Relaxed point defects in SbSiTe3 (R-3)

Each is one defect in a periodic cell, named by the atoms that it adds and removes. Nearby atoms may have rearranged, and its site needn't be the most stable one. Unless it was free, the lattice is the bulk crystal's, which may come from another functional.

One interstitial Te atom (Sb10Si10Te31, charge -3, atomic moments summing to 0.6 μB), loosely relaxed in r2SCAN+rVV10:
51
Lattice="0 -8.3187 -7.2121 10.8063 -6.239 0 -3.6021 -10.3983 7.2121" pbc="T T T"
Te 5.046 -11.632 -6.497
Te 8.327 -14.633 -5.483
Te 1.162 -10.402 -5.548
Si 3.591 -10.393 -4.829
Si 7.075 -16.669 -4.741
Te 4.17 -13.333 -4.346
Sb 7.21 -8.345 -3.6
Sb -0.093 -8.425 -3.51
Sb 3.484 -6.146 -3.526
Sb 3.559 -16.037 -3.397
Sb 7.004 -12.681 -3.417
Sb 0.145 -12.431 -3.434
Si 6.023 -16.568 -2.651
Si 3.587 -10.451 -2.482
Si -0.041 -4.123 -2.427
Si 0.121 -16.563 -2.23
Te -1.285 -10.443 -1.874
Te 6.004 -10.436 -1.684
Te 2.427 -8.321 -1.669
Te 6.008 -6.028 -1.684
Te -1.169 -14.454 -1.562
Te 9.584 -12.444 -1.616
Te 9.522 -8.34 -1.557
Te 6.008 -18.761 -1.453
Te 2.33 -3.987 -1.538
Te 2.417 -12.407 -1.416
Te 6.575 -14.593 -1.231
Te 2.304 -16.704 -0.919
Te 4.929 -8.337 1.028
Te 4.963 -12.681 1.354
Te 1.086 -6.228 1.394
Te 1.081 -10.341 1.528
Te 4.811 -16.659 1.634
Te -2.449 -16.493 1.627
Te 1.166 -14.412 1.744
Te -2.436 -12.355 1.687
Te 4.742 -20.812 1.76
Te 1.035 -18.527 1.833
Te 8.42 -10.411 1.832
Te 8.558 -14.541 1.959
Si 3.635 -14.553 2.379
Si 7.176 -20.691 2.484
Si 0.219 -8.185 2.62
Sb 3.647 -10.475 2.864
Sb 7.226 -16.558 3.727
Sb -0.001 -12.424 3.677
Sb 7.266 -12.345 3.771
Si 3.672 -14.436 4.679
Te 2.626 -12.169 5.197
Te 5.976 -14.514 5.736
Te -1.216 -10.258 5.67

Sb in place of one Si atom (Sb11Si9Te30, charge -1), relaxed in r2SCAN+rVV10:
50
Lattice="0 -8.3187 -7.2121 10.8063 -6.239 0 -3.6021 -10.3983 7.2121" pbc="T T T"
Te 1.244 -10.185 -5.552
Te 4.892 -12.368 -5.52
Te 8.407 -14.565 -5.448
Si 7.172 -16.629 -4.692
Si 3.619 -10.357 -4.669
Sb 3.617 -14.514 -3.707
Sb 0.002 -12.407 -3.681
Sb 7.194 -12.475 -3.475
Sb 0.006 -8.309 -3.45
Sb 7.233 -8.341 -3.477
Sb 3.601 -6.232 -3.525
Si 7.165 -16.639 -2.384
Si 3.592 -10.44 -2.366
Si 0.039 -4.134 -2.338
Te 2.309 -16.649 -1.928
Te -1.111 -14.636 -1.922
Te 2.385 -12.545 -1.691
Te 5.929 -14.574 -1.627
Te 6.022 -6.203 -1.565
Te 2.451 -4.125 -1.583
Te 6.027 -18.697 -1.526
Te 9.626 -12.421 -1.505
Te -1.252 -10.365 -1.548
Te 5.982 -10.436 -1.512
Te 2.413 -8.382 -1.497
Te 9.664 -8.314 -1.501
Sb 0.03 -8.322 1.524
Te 7.948 -14.572 1.615
Te 4.77 -12.594 1.615
Te -2.394 -12.522 1.645
Te 1.428 -10.869 1.617
Te 4.801 -8.319 1.594
Te 1.378 -5.713 1.575
Te 4.676 -16.745 1.666
Te -2.412 -16.619 1.715
Te 1.179 -14.723 1.664
Te 8.333 -10.381 1.654
Te 4.824 -20.799 1.752
Te 1.255 -18.718 1.765
Si 3.585 -14.628 2.491
Si 7.224 -20.789 2.563
Sb 7.155 -16.639 3.588
Sb 0.043 -12.543 3.555
Sb 7.159 -12.48 3.609
Sb 3.628 -10.47 3.577
Si 0.016 -8.303 4.156
Si 3.619 -14.557 4.799
Te -1.132 -10.267 5.281
Te 6.02 -14.579 5.623
Te 2.445 -12.464 5.591

Sb in place of one Si atom (Sb11Si9Te30, charge -3), relaxed in r2SCAN+rVV10:
50
Lattice="0 -8.3187 -7.2121 10.8063 -6.239 0 -3.6021 -10.3983 7.2121" pbc="T T T"
Te 8.125 -14.766 -6
Te 4.865 -12.343 -5.554
Te 1.15 -10.116 -5.438
Si 7.125 -16.668 -4.73
Si 3.546 -10.4 -4.671
Sb 3.711 -14.387 -3.684
Sb 7.741 -12.946 -3.702
Sb 0.08 -12.283 -3.627
Sb 3.515 -6.302 -3.563
Sb 7.166 -8.524 -3.529
Sb -0.38 -7.944 -3.274
Si 7.226 -16.587 -2.402
Si 3.66 -10.344 -2.356
Si 0.086 -4.126 -2.376
Te 2.336 -16.65 -1.822
Te -1.115 -14.636 -1.826
Te 2.46 -12.477 -1.663
Te 5.871 -6.279 -1.688
Te 6.144 -14.471 -1.632
Te 6.066 -10.527 -1.63
Te 9.634 -8.352 -1.567
Te 2.475 -4.11 -1.606
Te 6.059 -18.63 -1.544
Te -1.218 -10.246 -1.504
Te 2.49 -8.352 -1.418
Te 9.8 -12.25 -1.146
Te -2.555 -16.662 1.589
Te 4.672 -16.712 1.599
Te 1.141 -14.711 1.629
Te 4.77 -12.58 1.636
Te 1.436 -10.816 1.62
Sb 0.076 -8.256 1.639
Te 4.834 -20.834 1.661
Te 1.189 -18.756 1.738
Te 7.988 -14.553 1.684
Te -2.391 -12.516 1.674
Te 8.348 -10.421 1.715
Te 4.734 -8.4 1.666
Te 1.468 -5.661 1.672
Si 3.553 -14.632 2.445
Si 7.214 -20.823 2.503
Sb 7.092 -16.652 3.591
Sb 0.048 -12.554 3.576
Sb 3.622 -10.429 3.61
Sb 7.189 -12.483 3.652
Si 0.038 -8.295 4.284
Si 3.532 -14.628 4.756
Te -1.152 -10.293 5.31
Te 5.922 -14.643 5.625
Te 2.425 -12.533 5.626

Si in place of one Sb atom (Sb9Si11Te30, charge +1), relaxed in r2SCAN+rVV10:
50
Lattice="0 -8.3187 -7.2121 10.8063 -6.239 0 -3.6021 -10.3983 7.2121" pbc="T T T"
Te 4.724 -12.447 -5.581
Te 8.608 -14.579 -5.46
Te 1.099 -10.202 -5.444
Si 7.265 -16.627 -4.779
Si 3.561 -10.353 -4.749
Sb 3.614 -14.563 -3.576
Sb -0.016 -12.485 -3.603
Sb 7.18 -12.475 -3.638
Si 0.011 -8.329 -3.624
Si 7.263 -16.586 -2.476
Si 0.017 -4.232 -2.474
Si 3.549 -10.393 -2.442
Te 9.705 -12.661 -1.818
Te -1.079 -10.162 -1.795
Te 2.21 -8.328 -1.768
Te 5.995 -6.245 -1.671
Te 6.129 -18.676 -1.649
Te 2.423 -16.652 -1.629
Te -1.191 -14.571 -1.635
Te 6.019 -14.551 -1.64
Te 2.382 -12.473 -1.636
Te 5.962 -10.388 -1.633
Te 9.603 -8.423 -1.65
Te 2.4 -4.159 -1.605
Te 4.799 -20.8 1.596
Te 1.194 -18.721 1.637
Te 4.793 -16.665 1.624
Te 1.18 -14.584 1.624
Te 8.407 -14.6 1.625
Te -2.362 -12.593 1.637
Te 4.787 -12.512 1.632
Te 8.384 -10.424 1.606
Te 4.861 -8.258 1.634
Te 1.237 -10.39 1.659
Te 1.196 -6.242 1.658
Te -2.529 -16.851 1.757
Si 7.198 -20.871 2.429
Si 3.593 -14.586 2.429
Si 0.004 -8.326 2.456
Sb 3.617 -18.739 3.58
Sb 7.2 -16.675 3.597
Sb -0.008 -16.647 3.591
Sb 0.026 -12.497 3.629
Sb 7.216 -12.498 3.577
Sb 3.636 -10.393 3.614
Si 3.601 -14.578 4.732
Si 0.016 -8.328 4.76
Te 6.007 -14.604 5.544
Te 2.461 -12.481 5.57
Te -1.188 -10.391 5.564

Si in place of one Sb atom (Sb9Si11Te30, charge -1), relaxed in r2SCAN+rVV10:
50
Lattice="0 -8.3187 -7.2121 10.8063 -6.239 0 -3.6021 -10.3983 7.2121" pbc="T T T"
Te 4.774 -12.487 -5.59
Te 8.502 -14.588 -5.496
Te 1.159 -10.316 -5.512
Si 7.222 -16.622 -4.752
Si 3.578 -10.416 -4.765
Sb 3.618 -14.546 -3.627
Sb 7.273 -12.526 -3.621
Sb -0.001 -12.38 -3.611
Si 0.007 -8.326 -3.59
Sb 7.195 -8.342 -3.594
Sb 3.507 -6.301 -3.634
Si 7.249 -16.637 -2.454
Si 3.602 -10.375 -2.465
Si -0.007 -4.193 -2.47
Te 9.662 -12.541 -1.714
Te 2.413 -12.445 -1.66
Te -1.146 -10.325 -1.687
Te 2.327 -8.331 -1.711
Te 9.625 -8.345 -1.652
Te 5.997 -6.242 -1.668
Te 6.047 -18.708 -1.646
Te 2.407 -16.656 -1.636
Te -1.169 -14.575 -1.625
Te 6.042 -14.569 -1.643
Te 5.999 -10.396 -1.633
Te 2.396 -4.184 -1.647
Te 4.805 -20.812 1.614
Te 1.186 -18.756 1.638
Te 4.777 -16.646 1.618
Te 1.2 -14.558 1.593
Te 8.425 -14.563 1.625
Te -2.394 -12.537 1.631
Te 4.816 -12.505 1.649
Te 1.205 -10.396 1.634
Te 8.393 -10.386 1.632
Te 4.817 -8.304 1.633
Te 1.203 -6.253 1.635
Te -2.494 -16.74 1.698
Si 7.206 -20.842 2.442
Si 3.593 -14.566 2.429
Si 0.021 -8.316 2.451
Sb 7.2 -16.654 3.583
Sb 0.016 -12.522 3.586
Sb 7.249 -12.484 3.619
Sb 3.609 -10.396 3.599
Si 3.599 -14.589 4.734
Si 0.004 -8.325 4.756
Te -1.191 -10.399 5.547
Te 6.005 -14.593 5.556
Te 2.435 -12.504 5.565

Si in place of one Te atom (Sb10Si11Te29, charge -2), relaxed in r2SCAN+rVV10:
50
Lattice="0 -8.3187 -7.2121 10.8063 -6.239 0 -3.6021 -10.3983 7.2121" pbc="T T T"
Te 1.22 -10.306 -5.706
Te 8.379 -14.62 -5.558
Te 4.78 -12.441 -5.614
Si 7.205 -16.703 -4.75
Si 3.558 -10.382 -4.806
Sb 0.038 -8.438 -3.684
Sb 3.562 -14.599 -3.61
Sb 7.192 -12.489 -3.613
Sb -0.111 -12.766 -3.378
Si -0.1 -16.402 -2.474
Si 3.571 -10.435 -2.498
Si 0.001 -4.162 -2.456
Si 7.214 -16.647 -2.445
Te 2.357 -16.619 -1.706
Si -1.194 -14.492 -1.656
Te 9.616 -12.463 -1.669
Te 5.974 -10.41 -1.669
Te 2.398 -8.363 -1.657
Te 6.005 -6.188 -1.688
Te 6.011 -18.682 -1.601
Te 6.026 -14.564 -1.649
Te 2.419 -12.509 -1.625
Te -1.197 -10.396 -1.632
Te 9.642 -8.321 -1.629
Te 2.397 -4.156 -1.621
Te 4.813 -20.777 1.635
Te -2.421 -16.602 1.585
Te 4.771 -16.616 1.627
Te -2.407 -12.461 1.631
Te 4.776 -12.495 1.578
Te 1.202 -10.409 1.637
Te 4.809 -8.309 1.6
Te 1.177 -6.245 1.642
Te 1.222 -18.717 1.671
Te 1.183 -14.567 1.653
Te 8.399 -14.503 1.661
Te 8.359 -10.451 1.661
Si 7.219 -20.774 2.447
Si 3.608 -14.517 2.429
Si 0.005 -8.326 2.452
Sb 3.667 -10.453 3.528
Sb 3.629 -18.699 3.606
Sb -0.026 -16.61 3.574
Sb 7.226 -16.591 3.61
Sb 0.013 -12.423 3.602
Sb 7.492 -12.491 3.886
Si 3.65 -14.54 4.737
Te 2.46 -12.457 5.548
Te -1.172 -10.285 5.499
Te 6.019 -14.619 5.675

Si in place of one Te atom (Sb10Si11Te29, charge -4), relaxed in r2SCAN+rVV10:
50
Lattice="0 -8.3187 -7.2121 10.8063 -6.239 0 -3.6021 -10.3983 7.2121" pbc="T T T"
Te 1.239 -10.306 -5.772
Te 4.82 -12.379 -5.625
Te 8.292 -14.668 -5.533
Si 3.575 -10.333 -4.832
Sb 0 -8.461 -3.766
Sb 3.583 -14.567 -3.649
Sb -0.322 -12.825 -3.561
Sb 7.188 -12.444 -3.563
Sb 3.555 -6.226 -3.604
Si 3.549 -10.464 -2.526
Si -0.005 -4.095 -2.496
Si 7.168 -16.701 -2.416
Te 2.394 -16.554 -1.767
Te -1.188 -10.533 -1.768
Si -1.207 -14.594 -1.744
Te 2.362 -12.528 -1.727
Te 9.672 -12.449 -1.726
Te 2.339 -8.42 -1.681
Te 2.388 -4.101 -1.654
Te 6.062 -14.553 -1.635
Te 5.943 -10.412 -1.65
Te 9.69 -8.277 -1.624
Te 5.9 -6.174 -1.596
Te 5.983 -18.659 -1.467
Te 8.655 -14.58 1.212
Te -2.412 -12.454 1.528
Te 1.303 -6.27 1.53
Te -2.47 -16.595 1.561
Te 4.74 -12.536 1.643
Te 1.324 -10.482 1.623
Te 4.794 -8.383 1.618
Te 4.785 -20.647 1.722
Te 1.246 -18.667 1.7
Te 4.818 -16.524 1.738
Te 1.213 -14.603 1.747
Te 8.215 -10.575 1.679
Si 0.12 -8.352 2.293
Si 7.239 -20.707 2.406
Si 7.176 -8.471 2.488
Si 3.614 -14.51 2.625
Sb -0.059 -12.41 3.497
Sb 7.451 -15.951 3.598
Sb 3.735 -10.492 3.626
Sb 3.789 -18.6 3.681
Sb 7.418 -13.114 4.096
Si -0.038 -8.08 4.595
Si 3.573 -14.508 4.958
Te -1.109 -10.226 5.439
Te 2.345 -12.383 5.582
Te 5.791 -14.61 6.189

Si in place of one Te atom (Sb10Si11Te29, charge -1, atomic moments summing to 0.6 μB), relaxed in r2SCAN+rVV10:
50
Lattice="0 -8.3187 -7.2121 10.8063 -6.239 0 -3.6021 -10.3983 7.2121" pbc="T T T"
Te 1.191 -10.398 -5.653
Te 8.384 -14.614 -5.576
Te 4.783 -12.458 -5.611
Si 7.209 -16.697 -4.764
Si 3.56 -10.402 -4.801
Sb 0.04 -8.398 -3.708
Sb 3.571 -14.604 -3.618
Sb 7.189 -12.489 -3.624
Sb -0.095 -12.691 -3.357
Si 7.207 -16.651 -2.454
Si 3.565 -10.43 -2.49
Si 0.006 -4.164 -2.475
Si -0.096 -16.44 -2.414
Te 2.367 -16.621 -1.682
Si -1.202 -14.48 -1.687
Te 9.62 -12.467 -1.683
Te 5.972 -10.422 -1.671
Te 2.394 -8.351 -1.665
Te 6.014 -6.19 -1.691
Te 6.016 -18.692 -1.594
Te 6.03 -14.568 -1.645
Te 2.405 -12.503 -1.615
Te -1.188 -10.382 -1.648
Te 9.624 -8.333 -1.645
Te 2.403 -4.156 -1.631
Te -2.388 -16.588 1.549
Te 4.809 -20.783 1.625
Te 4.778 -16.62 1.628
Te -2.393 -12.464 1.611
Te 4.772 -12.476 1.573
Te 4.807 -8.303 1.604
Te 1.197 -18.73 1.655
Te 1.193 -14.564 1.657
Te 8.401 -14.512 1.665
Te 8.371 -10.453 1.669
Te 1.199 -10.375 1.663
Te 1.181 -6.234 1.657
Si 7.221 -20.775 2.426
Si 3.621 -14.513 2.426
Si -0.003 -8.296 2.489
Sb 3.652 -10.446 3.539
Sb 3.618 -18.712 3.594
Sb -0.011 -16.614 3.582
Sb 7.22 -16.602 3.605
Sb 0.017 -12.436 3.602
Sb 7.455 -12.491 3.881
Si 3.648 -14.534 4.736
Te 2.453 -12.455 5.548
Te -1.183 -10.308 5.531
Te 6.027 -14.608 5.669

Si in place of one Te atom (Sb10Si11Te29, charge -3, atomic moments summing to 0.5 μB), relaxed in r2SCAN+rVV10:
50
Lattice="0 -8.3187 -7.2121 10.8063 -6.239 0 -3.6021 -10.3983 7.2121" pbc="T T T"
Te 1.23 -10.288 -5.748
Te 8.327 -14.675 -5.553
Te 4.802 -12.4 -5.629
Si 3.572 -10.346 -4.829
Sb 0.015 -8.444 -3.75
Sb 3.578 -14.598 -3.647
Sb 7.189 -12.471 -3.59
Sb 3.564 -6.21 -3.597
Sb -0.213 -12.793 -3.513
Si 3.556 -10.459 -2.522
Si -0.005 -4.099 -2.468
Si 7.2 -16.711 -2.448
Te 2.381 -16.589 -1.76
Si -1.166 -14.533 -1.714
Te 2.39 -12.539 -1.705
Te 9.643 -12.434 -1.713
Te -1.178 -10.478 -1.733
Te 5.956 -10.436 -1.664
Te 2.355 -8.41 -1.675
Te 6.033 -18.75 -1.579
Te 6.045 -14.602 -1.649
Te 9.67 -8.253 -1.634
Te 5.935 -6.184 -1.619
Te 2.388 -4.114 -1.618
Te 8.56 -14.539 1.355
Te -2.43 -16.548 1.576
Te 4.767 -12.55 1.629
Te -2.431 -12.388 1.629
Te 1.263 -10.471 1.627
Te 4.803 -8.37 1.586
Te 1.252 -6.266 1.569
Te 4.79 -20.699 1.702
Te 1.227 -18.669 1.696
Te 4.789 -16.572 1.7
Te 1.197 -14.577 1.744
Te 8.257 -10.58 1.681
Si 0.072 -8.35 2.342
Si 7.23 -20.702 2.437
Si 7.188 -8.463 2.46
Si 3.608 -14.526 2.579
Sb 3.703 -10.495 3.547
Sb 7.321 -16.182 3.611
Sb -0.032 -12.403 3.589
Sb 3.713 -18.647 3.66
Sb 7.469 -12.836 4.002
Si -0.059 -8.072 4.636
Si 3.601 -14.522 4.904
Te -1.153 -10.221 5.463
Te 2.394 -12.399 5.582
Te 5.869 -14.59 6.044

Te in place of one Sb atom (Sb9Si10Te31, charge -1), relaxed in r2SCAN+rVV10:
50
Lattice="0 -8.3187 -7.2121 10.8063 -6.239 0 -3.6021 -10.3983 7.2121" pbc="T T T"
Te 1.357 -10.811 -5.972
Te 8.375 -14.529 -5.532
Te 5 -12.552 -5.439
Si 3.607 -10.502 -4.911
Si 7.172 -16.563 -4.67
Sb 0.016 -12.377 -3.751
Te -0.002 -8.276 -3.712
Sb 3.61 -14.513 -3.624
Sb 7.295 -12.482 -3.346
Si 3.538 -10.355 -2.603
Si 7.212 -16.575 -2.37
Si -0.027 -4.225 -2.34
Te 2.355 -8.267 -1.765
Te -1.173 -14.539 -1.654
Te 2.357 -12.387 -1.719
Te 5.908 -10.332 -1.671
Te 9.61 -8.292 -1.694
Te 5.987 -6.226 -1.7
Te 2.465 -4.24 -1.717
Te 6.035 -18.675 -1.619
Te 2.387 -16.646 -1.631
Te -1.172 -10.31 -1.645
Te 5.979 -14.526 -1.537
Te 9.535 -12.248 -1.144
Te 1.194 -18.826 1.513
Te 1.222 -14.52 1.544
Te -2.443 -16.703 1.595
Te 4.787 -16.635 1.602
Te 8.402 -14.548 1.63
Te 4.806 -12.469 1.649
Te 1.202 -10.381 1.625
Te 8.317 -10.297 1.637
Te 1.188 -6.231 1.623
Te 4.808 -20.863 1.68
Te -2.427 -12.591 1.697
Te 4.786 -8.279 1.662
Si 3.612 -14.547 2.408
Si 0.004 -8.313 2.434
Si 7.183 -20.89 2.545
Sb 3.574 -18.742 3.526
Sb -0.023 -16.639 3.511
Sb 7.185 -16.663 3.617
Sb 0.021 -12.519 3.571
Sb 7.253 -12.454 3.591
Sb 3.592 -10.369 3.63
Si 3.602 -14.572 4.711
Si -0.006 -8.304 4.74
Te 6.001 -14.57 5.544
Te -1.188 -10.392 5.539
Te 2.437 -12.508 5.568

Te in place of one Sb atom (Sb9Si10Te31, charge -3), loosely relaxed in r2SCAN+rVV10:
50
Lattice="0 -8.3187 -7.2121 10.8063 -6.239 0 -3.6021 -10.3983 7.2121" pbc="T T T"
Te 8.361 -14.584 -5.612
Te 1.254 -10.517 -5.6
Te 4.89 -12.528 -5.384
Si 3.566 -10.482 -4.652
Si 7.219 -16.551 -4.621
Te 0.675 -7.226 -3.959
Sb 3.589 -14.52 -3.575
Sb -0.011 -12.22 -3.575
Sb 7.253 -8.431 -3.542
Sb 7.41 -12.648 -3.447
Sb 3.552 -6.531 -3.33
Si 0.187 -4.818 -2.809
Si 7.276 -16.645 -2.322
Si 3.663 -10.411 -2.336
Te 9.743 -8.496 -1.89
Te -1.212 -14.535 -1.741
Te 2.412 -4.223 -1.706
Te 5.974 -18.702 -1.618
Te 2.307 -16.687 -1.596
Te 6.034 -14.565 -1.552
Te 2.39 -12.46 -1.582
Te 6.094 -10.501 -1.578
Te -1.144 -10.326 -1.577
Te 6.053 -6.29 -1.539
Te 2.621 -8.421 -1.267
Te 9.517 -12.343 -1.234
Te -2.394 -16.261 0.878
Te 4.707 -20.826 1.631
Te 4.69 -16.657 1.604
Te 8.39 -14.477 1.588
Te 4.696 -12.492 1.633
Te -2.507 -12.314 1.563
Te 1.169 -10.375 1.641
Te 1.181 -6.192 1.65
Te 1.109 -18.827 1.698
Te 1.079 -14.715 1.656
Te 8.394 -10.277 1.71
Te 4.81 -8.347 1.804
Si 7.177 -20.711 2.201
Si 3.493 -14.585 2.419
Si -0.018 -8.269 2.404
Sb -0.047 -12.599 3.496
Sb 7.073 -16.699 3.639
Sb 7.19 -12.465 3.55
Sb 3.543 -10.385 3.656
Si 3.51 -14.613 4.721
Si -0.066 -8.343 4.707
Te 5.886 -14.521 5.531
Te 2.272 -12.568 5.55
Te -1.243 -10.43 5.492

Te in place of one Sb atom (Sb9Si10Te31, charge -5), loosely relaxed in r2SCAN+rVV10:
50
Lattice="0 -8.3187 -7.2121 10.8063 -6.239 0 -3.6021 -10.3983 7.2121" pbc="T T T"
Te 8.275 -14.669 -5.773
Te 4.85 -12.49 -5.248
Si 7.279 -16.596 -4.574
Si 2.798 -9.803 -4.574
Sb 7.322 -12.691 -3.7
Te 0.539 -8.961 -3.72
Sb 7.081 -8.398 -3.724
Sb 3.607 -14.393 -3.575
Sb 0.156 -11.736 -3.627
Si 3.677 -10.254 -2.452
Si -0.151 -4.289 -2.517
Si 7.324 -16.595 -2.236
Te 2.344 -4.221 -1.986
Te 6.12 -10.478 -1.793
Te 9.524 -8.347 -1.79
Te 5.891 -6.247 -1.783
Te -1.06 -14.528 -1.66
Te 5.993 -18.654 -1.597
Te 6.128 -14.472 -1.551
Te 2.465 -12.297 -1.58
Te 2.351 -16.747 -1.483
Te 9.706 -12.446 -1.347
Te 2.952 -8.135 -1.297
Te -1.28 -10.559 -1.086
Te 1.683 -2.984 1.003
Te 4.661 -20.836 1.48
Te 0.963 -18.782 1.492
Te -2.537 -16.585 1.472
Te 4.734 -16.56 1.544
Te 1.2 -14.496 1.522
Te -2.597 -12.51 1.626
Te 1.234 -10.353 1.596
Te 8.458 -14.465 1.724
Te 4.841 -12.428 1.695
Te 8.435 -10.318 1.724
Te 1.22 -6.233 1.712
Te 4.838 -8.362 1.914
Si 7.051 -20.879 2.379
Si 3.599 -14.48 2.408
Si 0.08 -8.303 2.5
Sb -0.138 -16.667 3.429
Sb -0.049 -12.484 3.44
Sb 7.103 -16.629 3.586
Sb 7.419 -12.387 3.68
Sb 3.592 -10.361 3.727
Si 3.568 -14.601 4.713
Si -0.01 -8.362 4.807
Te -1.283 -10.432 5.523
Te 5.949 -14.563 5.596
Te 2.26 -12.628 5.579

Te in place of one Sb atom (Sb9Si10Te31, charge -2, atomic moments summing to 0.6 μB), relaxed in r2SCAN+rVV10:
50
Lattice="0 -8.3187 -7.2121 10.8063 -6.239 0 -3.6021 -10.3983 7.2121" pbc="T T T"
Te 8.408 -14.571 -5.574
Te 1.234 -10.497 -5.573
Te 4.862 -12.536 -5.413
Si 3.567 -10.477 -4.661
Si 7.239 -16.558 -4.645
Te 0.702 -7.209 -3.904
Sb 3.591 -14.543 -3.56
Sb -0.01 -12.235 -3.572
Sb 7.342 -12.64 -3.494
Sb 7.259 -8.422 -3.525
Sb 3.59 -6.496 -3.34
Si 0.188 -4.764 -2.798
Si 7.288 -16.656 -2.341
Si 3.656 -10.419 -2.341
Te 9.742 -8.471 -1.865
Te -1.221 -14.552 -1.705
Te 2.417 -4.223 -1.695
Te 5.995 -18.712 -1.624
Te 2.319 -16.693 -1.592
Te 6.042 -14.579 -1.561
Te 2.375 -12.46 -1.588
Te 6.084 -10.515 -1.569
Te -1.129 -10.316 -1.601
Te 6.038 -6.277 -1.551
Te 9.484 -12.372 -1.323
Te 2.645 -8.402 -1.276
Te -2.467 -16.285 0.877
Te 4.702 -20.813 1.644
Te 4.693 -16.677 1.616
Te 1.063 -14.709 1.635
Te 8.4 -14.492 1.583
Te 4.692 -12.516 1.637
Te -2.495 -12.307 1.561
Te 1.18 -10.381 1.648
Te 1.126 -18.818 1.714
Te 8.401 -10.304 1.686
Te 1.199 -6.212 1.682
Te 4.825 -8.342 1.797
Si 7.171 -20.689 2.206
Si 3.481 -14.604 2.41
Si -0.015 -8.281 2.42
Sb -0.047 -12.568 3.497
Sb 7.083 -16.692 3.634
Sb 7.183 -12.484 3.552
Sb 3.554 -10.392 3.663
Si 3.49 -14.595 4.713
Si -0.06 -8.35 4.726
Te 5.867 -14.525 5.518
Te 2.272 -12.545 5.549
Te -1.241 -10.436 5.5

Te in place of one Sb atom (Sb9Si10Te31, charge -4, atomic moments summing to 0.5 μB), relaxed in r2SCAN+rVV10:
50
Lattice="0 -8.3187 -7.2121 10.8063 -6.239 0 -3.6021 -10.3983 7.2121" pbc="T T T"
Te 8.32 -14.601 -5.59
Te 4.722 -12.432 -5.391
Si 3.176 -10.285 -4.738
Si 7.241 -16.604 -4.602
Te 0.775 -9.105 -3.892
Sb 3.559 -14.422 -3.611
Sb 7.322 -12.612 -3.571
Sb 7.094 -8.386 -3.641
Sb 0.108 -11.829 -3.523
Si -0.064 -4.253 -2.483
Si 3.685 -10.299 -2.427
Si 7.267 -16.646 -2.277
Te -1.072 -14.465 -1.712
Te 9.54 -8.352 -1.729
Te 5.909 -6.229 -1.731
Te 2.384 -4.219 -1.739
Te 5.96 -18.7 -1.602
Te 2.359 -16.679 -1.566
Te 6.048 -14.54 -1.576
Te 9.69 -12.537 -1.598
Te 2.473 -12.358 -1.557
Te 6.091 -10.42 -1.628
Te 2.668 -8.238 -1.398
Te -1.282 -10.529 -1.188
Te 1.23 -2.431 0.752
Te 1.049 -18.847 1.532
Te -2.434 -16.539 1.47
Te 4.739 -20.839 1.626
Te 4.734 -16.606 1.608
Te 1.195 -14.538 1.6
Te 1.201 -10.364 1.611
Te 8.426 -14.473 1.681
Te -2.537 -12.465 1.659
Te 4.809 -12.461 1.691
Te 8.424 -10.325 1.717
Te 1.183 -6.187 1.66
Te 4.818 -8.341 1.829
Si 7.16 -20.845 2.422
Si 3.595 -14.522 2.45
Si 0.055 -8.266 2.428
Sb -0.139 -16.667 3.49
Sb -0.037 -12.494 3.538
Sb 7.145 -16.62 3.625
Sb 7.358 -12.394 3.662
Sb 3.572 -10.365 3.68
Si -0.003 -8.283 4.732
Si 3.58 -14.594 4.755
Te -1.214 -10.353 5.529
Te 5.96 -14.562 5.642
Te 2.321 -12.57 5.583

Te in place of one Si atom (Sb10Si9Te31, charge +2), relaxed in r2SCAN+rVV10:
50
Lattice="0 -8.3187 -7.2121 10.8063 -6.239 0 -3.6021 -10.3983 7.2121" pbc="T T T"
Te 8.44 -14.523 -5.495
Te 4.835 -12.428 -5.513
Te 1.228 -10.304 -5.53
Si 7.217 -16.586 -4.721
Si 3.631 -10.37 -4.68
Sb 0.032 -12.387 -3.617
Sb 3.582 -6.262 -3.589
Sb 3.716 -14.522 -3.513
Sb 7.243 -12.42 -3.545
Sb 0.024 -8.306 -3.548
Sb 7.194 -8.319 -3.47
Si 7.217 -16.68 -2.402
Si 3.651 -10.385 -2.37
Si 0.009 -4.134 -2.405
Te 6.003 -18.796 -1.717
Te 2.388 -16.617 -1.705
Te -1.188 -14.544 -1.741
Te 2.444 -12.477 -1.642
Te 9.612 -12.434 -1.588
Te -1.176 -10.447 -1.598
Te 2.442 -8.312 -1.563
Te 9.682 -8.244 -1.639
Te 5.999 -6.211 -1.597
Te 2.402 -4.179 -1.564
Te 6.041 -10.405 -1.504
Te 6.08 -14.621 -1.437
Te 7.991 -14.596 1.211
Te 1.214 -10.853 1.54
Te 4.639 -16.721 1.617
Te 1.144 -14.543 1.614
Te -2.426 -12.575 1.596
Te 4.755 -12.51 1.638
Te 8.437 -10.322 1.624
Te 4.831 -8.287 1.632
Te 1.548 -5.897 1.643
Te 4.782 -20.838 1.729
Te 1.222 -18.708 1.718
Te -2.416 -16.684 1.67
Te 0.047 -8.302 2.098
Si 3.545 -14.586 2.443
Si 7.206 -20.846 2.489
Sb 7.094 -16.631 3.4
Sb 7.168 -12.516 3.478
Sb 3.585 -10.47 3.555
Sb -0.048 -12.562 3.664
Si 3.579 -14.561 4.749
Si 0.009 -8.275 4.69
Te -1.245 -10.313 5.4
Te 6.003 -14.573 5.477
Te 2.392 -12.478 5.567
